Relaxed structures from a DFT study of SiI(CH3)3 adsorbed on Mo(110)

They can include metastable forms and reference structures, such as a clean host or a free molecule. Learned potentials proposed many of the starting structures, and made any amorphous part.

A slab (C3H9IMo64Si), relaxed in rev-vdW-DF2 with the first 32 atoms held:
78
Lattice="10.9074 0 0 -3.6358 10.2836 0 0 0 27.5" pbc="T T F"
Mo 0 0 6
Mo 2.727 0 6
Mo 5.454 0 6
Mo 8.181 0 6
Mo -0.909 2.571 6
Mo 1.818 2.571 6
Mo 4.545 2.571 6
Mo 7.272 2.571 6
Mo -1.818 5.142 6
Mo 0.909 5.142 6
Mo 3.636 5.142 6
Mo 6.363 5.142 6
Mo -2.727 7.713 6
Mo 0 7.713 6
Mo 2.727 7.713 6
Mo 5.454 7.713 6
Mo 0.909 1.285 8.226
Mo 3.636 1.285 8.226
Mo 6.363 1.285 8.226
Mo 9.089 1.285 8.226
Mo 0 3.856 8.226
Mo 2.727 3.856 8.226
Mo 5.454 3.856 8.226
Mo 8.181 3.856 8.226
Mo -0.909 6.427 8.226
Mo 1.818 6.427 8.226
Mo 4.545 6.427 8.226
Mo 7.272 6.427 8.226
Mo -1.818 8.998 8.226
Mo 0.909 8.998 8.226
Mo 3.636 8.998 8.226
Mo 6.363 8.998 8.226
Mo 0 0.001 10.46
Mo 2.727 0.001 10.466
Mo 5.454 0.001 10.465
Mo 1.816 2.574 10.46
Mo 4.533 2.57 10.455
Mo 7.268 2.578 10.476
Mo 9.994 2.575 10.461
Mo -1.809 5.143 10.46
Mo 0.911 5.14 10.46
Mo 3.641 5.137 10.464
Mo 6.365 5.137 10.475
Mo -2.728 7.714 10.465
Mo -0.001 7.713 10.468
Mo 2.729 7.712 10.46
Mo 5.452 7.715 10.453
Mo 4.549 10.281 10.451
Mo 0.912 1.284 12.6
Mo 3.618 1.283 12.598
Mo 6.363 1.253 12.566
Mo 9.094 1.268 12.603
Mo -0.003 3.859 12.607
Mo 2.73 3.853 12.605
Mo 5.413 3.888 12.647
Mo -0.891 6.429 12.601
Mo 1.819 6.428 12.602
Mo 4.537 6.452 12.604
Mo 7.272 6.471 12.567
Mo -1.813 9.002 12.608
Mo 0.904 8.995 12.604
Mo 3.644 8.986 12.603
Mo 6.357 9.012 12.606
Mo 8.232 3.814 12.651
I 6.835 4.196 15.149
H 5.73 0.565 15.375
H 8.841 0.934 15.495
C 5.667 0.973 16.399
C 8.768 1.403 16.491
H 4.69 1.467 16.508
H 9.563 2.158 16.575
Si 7.076 2.132 16.769
H 5.708 0.117 17.095
H 8.952 0.615 17.242
C 6.911 2.97 18.436
H 5.937 3.468 18.541
H 7.703 3.715 18.594
H 6.993 2.213 19.234

A slab (C3H9IMo64Si), relaxed in rev-vdW-DF2 with the first 32 atoms held:
78
Lattice="10.9074 0 0 -3.6358 10.2836 0 0 0 27.5" pbc="T T F"
Mo 0 0 6
Mo 2.727 0 6
Mo 5.454 0 6
Mo 8.181 0 6
Mo -0.909 2.571 6
Mo 1.818 2.571 6
Mo 4.545 2.571 6
Mo 7.272 2.571 6
Mo -1.818 5.142 6
Mo 0.909 5.142 6
Mo 3.636 5.142 6
Mo 6.363 5.142 6
Mo -2.727 7.713 6
Mo 0 7.713 6
Mo 2.727 7.713 6
Mo 5.454 7.713 6
Mo 0.909 1.285 8.226
Mo 3.636 1.285 8.226
Mo 6.363 1.285 8.226
Mo 9.089 1.285 8.226
Mo 0 3.856 8.226
Mo 2.727 3.856 8.226
Mo 5.454 3.856 8.226
Mo 8.181 3.856 8.226
Mo -0.909 6.427 8.226
Mo 1.818 6.427 8.226
Mo 4.545 6.427 8.226
Mo 7.272 6.427 8.226
Mo -1.818 8.998 8.226
Mo 0.909 8.998 8.226
Mo 3.636 8.998 8.226
Mo 6.363 8.998 8.226
Mo 2.725 0.005 10.475
Mo 5.448 0.005 10.463
Mo 8.178 0.002 10.46
Mo -0.905 2.567 10.461
Mo 1.822 2.563 10.476
Mo 4.556 2.572 10.455
Mo 7.274 2.568 10.46
Mo -1.818 5.141 10.46
Mo 0.905 5.144 10.451
Mo 3.635 5.141 10.465
Mo 6.362 5.141 10.466
Mo -2.726 7.712 10.465
Mo 0.002 7.711 10.453
Mo 2.725 7.714 10.46
Mo 5.455 7.713 10.468
Mo 7.263 10.282 10.46
Mo 3.676 1.253 12.648
Mo 6.359 1.289 12.605
Mo 9.093 1.283 12.607
Mo -0.004 3.874 12.604
Mo 2.727 3.889 12.565
Mo 5.471 3.858 12.599
Mo 8.177 3.858 12.6
Mo -0.903 6.414 12.605
Mo 1.81 6.439 12.603
Mo 4.55 6.43 12.605
Mo 7.266 6.423 12.608
Mo -1.819 8.955 12.567
Mo 0.917 8.973 12.604
Mo 3.635 8.997 12.602
Mo 6.345 8.996 12.601
Mo 0.858 1.328 12.651
I 2.258 0.949 15.15
H 3.551 4.496 15.408
H 0.425 4.322 15.459
C 3.565 4.092 16.436
H -0.397 3.139 16.515
C 0.444 3.846 16.455
H 4.508 3.541 16.57
Si 2.082 3.018 16.771
H 3.559 4.952 17.127
H 0.287 4.642 17.203
C 2.155 2.169 18.439
H 1.315 1.474 18.576
H 3.093 1.61 18.567
H 2.101 2.928 19.237

A slab (C3H9IMo64Si), relaxed in rev-vdW-DF2 with the first 32 atoms held:
78
Lattice="10.9074 0 0 -3.6358 10.2836 0 0 0 27.5" pbc="T T F"
Mo 0 0 6
Mo 2.727 0 6
Mo 5.454 0 6
Mo 8.181 0 6
Mo -0.909 2.571 6
Mo 1.818 2.571 6
Mo 4.545 2.571 6
Mo 7.272 2.571 6
Mo -1.818 5.142 6
Mo 0.909 5.142 6
Mo 3.636 5.142 6
Mo 6.363 5.142 6
Mo -2.727 7.713 6
Mo 0 7.713 6
Mo 2.727 7.713 6
Mo 5.454 7.713 6
Mo 0.909 1.285 8.226
Mo 3.636 1.285 8.226
Mo 6.363 1.285 8.226
Mo 9.089 1.285 8.226
Mo 0 3.856 8.226
Mo 2.727 3.856 8.226
Mo 5.454 3.856 8.226
Mo 8.181 3.856 8.226
Mo -0.909 6.427 8.226
Mo 1.818 6.427 8.226
Mo 4.545 6.427 8.226
Mo 7.272 6.427 8.226
Mo -1.818 8.998 8.226
Mo 0.909 8.998 8.226
Mo 3.636 8.998 8.226
Mo 6.363 8.998 8.226
Mo 2.726 0.001 10.465
Mo 5.453 0 10.468
Mo 8.182 -0.001 10.46
Mo 10.905 0.002 10.453
Mo -0.905 2.569 10.451
Mo 1.818 2.572 10.46
Mo 4.545 2.571 10.466
Mo 7.272 2.571 10.465
Mo -1.822 5.15 10.476
Mo 0.905 5.146 10.462
Mo 3.634 5.144 10.46
Mo 6.351 5.141 10.455
Mo -2.725 7.708 10.475
Mo 0.009 7.714 10.46
Mo 2.729 7.711 10.46
Mo 5.459 7.708 10.463
Mo 0.903 1.299 12.605
Mo 3.641 1.29 12.608
Mo 6.358 1.282 12.604
Mo 9.097 1.274 12.603
Mo 0.004 3.838 12.604
Mo 8.18 3.824 12.565
Mo 2.73 3.854 12.6
Mo 5.437 3.855 12.599
Mo 1.815 6.43 12.607
Mo 4.549 6.424 12.605
Mo 7.231 6.46 12.647
Mo -1.817 9.041 12.567
Mo 0.927 9.001 12.602
Mo 3.637 9 12.602
Mo 6.354 9.024 12.604
Mo -0.858 6.385 12.651
I -2.261 6.769 15.149
H 7.378 3.209 15.402
H -0.408 3.417 15.473
C 7.352 3.616 16.428
C -0.437 3.891 16.47
H 0.397 4.605 16.536
H 6.404 4.159 16.553
Si 8.823 4.703 16.775
H 7.36 2.758 17.122
H -0.277 3.095 17.218
C 8.725 5.553 18.441
H 7.777 6.099 18.558
H -1.354 6.261 18.584
H 8.782 4.796 19.24

A slab (C3H9IMo64Si), relaxed in rev-vdW-DF2 with the first 32 atoms held:
78
Lattice="10.9074 0 0 -3.6358 10.2836 0 0 0 27.5" pbc="T T F"
Mo 0 0 6
Mo 2.727 0 6
Mo 5.454 0 6
Mo 8.181 0 6
Mo -0.909 2.571 6
Mo 1.818 2.571 6
Mo 4.545 2.571 6
Mo 7.272 2.571 6
Mo -1.818 5.142 6
Mo 0.909 5.142 6
Mo 3.636 5.142 6
Mo 6.363 5.142 6
Mo -2.727 7.713 6
Mo 0 7.713 6
Mo 2.727 7.713 6
Mo 5.454 7.713 6
Mo 0.909 1.285 8.226
Mo 3.636 1.285 8.226
Mo 6.363 1.285 8.226
Mo 9.089 1.285 8.226
Mo 0 3.856 8.226
Mo 2.727 3.856 8.226
Mo 5.454 3.856 8.226
Mo 8.181 3.856 8.226
Mo -0.909 6.427 8.226
Mo 1.818 6.427 8.226
Mo 4.545 6.427 8.226
Mo 7.272 6.427 8.226
Mo -1.818 8.998 8.226
Mo 0.909 8.998 8.226
Mo 3.636 8.998 8.226
Mo 6.363 8.998 8.226
Mo 2.726 0 10.46
Mo 5.453 0 10.465
Mo 10.902 0.003 10.462
Mo 1.821 2.568 10.451
Mo 4.542 2.572 10.453
Mo 7.277 2.571 10.475
Mo 9.99 2.572 10.476
Mo 0.909 5.141 10.464
Mo 3.637 5.14 10.46
Mo 6.369 5.138 10.463
Mo -1.821 5.153 10.455
Mo 0 7.712 10.466
Mo 2.727 7.714 10.468
Mo 5.456 7.712 10.46
Mo 8.177 7.714 10.46
Mo 4.546 10.275 10.461
Mo 0.927 1.288 12.604
Mo 3.622 1.287 12.605
Mo 6.323 1.27 12.567
Mo 0.031 3.868 12.564
Mo 2.74 3.853 12.603
Mo 5.427 3.856 12.604
Mo 8.136 3.884 12.647
Mo -0.913 6.444 12.599
Mo 1.819 6.433 12.605
Mo 4.544 6.426 12.602
Mo 7.276 6.425 12.605
Mo -1.815 8.996 12.6
Mo 0.907 8.992 12.608
Mo 3.64 8.981 12.602
Mo 6.359 9.001 12.607
Mo 9.147 1.252 12.652
I 8.321 2.452 15.15
H 0.249 4.938 15.422
H 1.214 1.959 15.453
C -0.135 4.801 16.448
H 0.421 0.763 16.517
C 0.772 1.804 16.452
H -0.993 5.477 16.582
Si -0.594 3.026 16.776
H 0.665 5.107 17.144
H 1.575 1.95 17.194
C 9.494 2.777 18.442
H 9.148 1.742 18.57
H 8.635 3.45 18.574
H -0.686 2.994 19.242

A slab (C3H9IMo64Si), relaxed in rev-vdW-DF2 with the first 32 atoms held:
78
Lattice="10.9074 0 0 -3.6358 10.2836 0 0 0 27.5" pbc="T T F"
Mo 0 0 6
Mo 2.727 0 6
Mo 5.454 0 6
Mo 8.181 0 6
Mo -0.909 2.571 6
Mo 1.818 2.571 6
Mo 4.545 2.571 6
Mo 7.272 2.571 6
Mo -1.818 5.142 6
Mo 0.909 5.142 6
Mo 3.636 5.142 6
Mo 6.363 5.142 6
Mo -2.727 7.713 6
Mo 0 7.713 6
Mo 2.727 7.713 6
Mo 5.454 7.713 6
Mo 0.909 1.285 8.226
Mo 3.636 1.285 8.226
Mo 6.363 1.285 8.226
Mo 9.089 1.285 8.226
Mo 0 3.856 8.226
Mo 2.727 3.856 8.226
Mo 5.454 3.856 8.226
Mo 8.181 3.856 8.226
Mo -0.909 6.427 8.226
Mo 1.818 6.427 8.226
Mo 4.545 6.427 8.226
Mo 7.272 6.427 8.226
Mo -1.818 8.998 8.226
Mo 0.909 8.998 8.226
Mo 3.636 8.998 8.226
Mo 6.363 8.998 8.226
Mo 0 0.001 10.466
Mo 2.727 0.001 10.464
Mo 8.18 0 10.46
Mo 1.806 2.57 10.455
Mo 4.541 2.579 10.476
Mo 7.267 2.575 10.462
Mo 9.996 2.574 10.46
Mo -1.816 5.14 10.46
Mo 0.915 5.137 10.463
Mo 3.638 5.137 10.475
Mo 6.371 5.143 10.461
Mo 0.002 7.712 10.46
Mo 2.724 7.715 10.453
Mo 5.453 7.713 10.465
Mo 8.18 7.712 10.467
Mo 1.822 10.281 10.451
Mo 0.892 1.284 12.599
Mo 3.635 1.252 12.564
Mo 6.366 1.267 12.604
Mo 9.093 1.283 12.6
Mo 0.004 3.853 12.605
Mo 2.686 3.889 12.648
Mo 8.177 3.859 12.607
Mo -0.908 6.429 12.602
Mo 7.289 6.429 12.602
Mo 1.81 6.453 12.604
Mo 4.546 6.47 12.567
Mo -1.823 8.995 12.605
Mo 0.916 8.987 12.603
Mo 3.63 9.011 12.605
Mo 6.368 9.002 12.608
Mo 5.504 3.813 12.652
I 4.097 4.185 15.151
H 2.659 0.7 15.432
H 5.79 0.742 15.445
C 5.803 1.215 16.443
C 2.674 1.104 16.459
H 6.674 1.884 16.497
H 1.758 1.696 16.603
Si 4.206 2.113 16.776
H 2.65 0.246 17.152
H 5.932 0.411 17.187
C 4.189 2.968 18.442
H 3.278 3.568 18.579
H 5.061 3.626 18.567
H 4.219 2.209 19.242
